Relaxed surfaces of HfN2Y2O2Ca2C (P4/nmm)

Miller indices refer to the conventional cell with roughly a = 3.4 Å, c = 24.1 Å. A slab's termination, or an adsorbate's site, needn't be the most stable one. Unless it was free, the lattice is the bulk crystal's, which may come from another functional.

A (001) slab with Ca4O4 beyond the crystal's formula (2 C, 8 Ca, 2 Hf, 4 N, 8 O and 4 Y atoms), relaxed in r2SCAN:
28
Lattice="3.3911 0 0 0 3.3911 0 0 0 46.6739" pbc="T T F"
Ca 0.848 0.848 7.708
O 2.543 2.543 7.73
O 0.848 0.848 10.064
Ca 2.543 2.543 10.072
Ca 0.848 0.848 12.471
O 2.543 2.543 12.468
O 0.848 0.848 14.89
Ca 2.543 2.543 14.867
Y 0.848 0.848 17.322
N 2.543 2.543 17.331
N 0.848 0.848 19.829
Y 2.543 2.543 19.785
Hf 0.848 0.848 22.176
C 2.543 2.543 22.219
C 0.848 0.848 24.455
Hf 2.543 2.543 24.497
N 2.543 2.543 26.845
Y 0.848 0.848 26.889
N 0.848 0.848 29.343
Y 2.543 2.543 29.352
Ca 0.848 0.848 31.806
O 2.543 2.543 31.784
O 0.848 0.848 34.206
Ca 2.543 2.543 34.203
Ca 0.848 0.848 36.602
O 2.543 2.543 36.61
O 0.848 0.848 38.944
Ca 2.543 2.543 38.966

A (001) slab with Ca2O2 beyond the crystal's formula (2 C, 6 Ca, 2 Hf, 4 N, 6 O and 4 Y atoms), relaxed in r2SCAN:
24
Lattice="3.3911 0 0 0 3.3911 0 0 0 41.8351" pbc="T T F"
O 0.848 0.848 7.705
Ca 2.543 2.543 7.681
Ca 0.848 0.848 10.048
O 2.543 2.543 10.031
Ca 2.543 2.543 12.445
O 0.848 0.848 12.471
Y 0.848 0.848 14.9
N 2.543 2.543 14.908
N 0.848 0.848 17.409
Y 2.543 2.543 17.365
Hf 0.848 0.848 19.757
C 2.543 2.543 19.8
C 0.848 0.848 22.035
Hf 2.543 2.543 22.078
N 2.543 2.543 24.426
Y 0.848 0.848 24.47
N 0.848 0.848 26.927
Y 2.543 2.543 26.935
Ca 0.848 0.848 29.39
O 2.543 2.543 29.364
O 0.848 0.848 31.804
Ca 2.543 2.543 31.787
O 2.543 2.543 34.13
Ca 0.848 0.848 34.155

A (001) slab (2 C, 4 Ca, 2 Hf, 4 N, 4 O and 4 Y atoms), relaxed in r2SCAN:
20
Lattice="3.3911 0 0 0 3.3911 0 0 0 37.052" pbc="T T F"
Ca 0.848 0.848 7.69
O 2.543 2.543 7.703
O 0.848 0.848 10.066
Ca 2.543 2.543 10.053
Y 0.848 0.848 12.51
N 2.543 2.543 12.521
N 0.848 0.848 15.016
Y 2.543 2.543 14.974
Hf 0.848 0.848 17.365
C 2.543 2.543 17.407
C 0.848 0.848 19.645
Hf 2.543 2.543 19.687
N 2.543 2.543 22.036
Y 0.848 0.848 22.078
N 0.848 0.848 24.531
Y 2.543 2.543 24.542
Ca 0.848 0.848 26.999
O 2.543 2.543 26.986
O 0.848 0.848 29.349
Ca 2.543 2.543 29.362
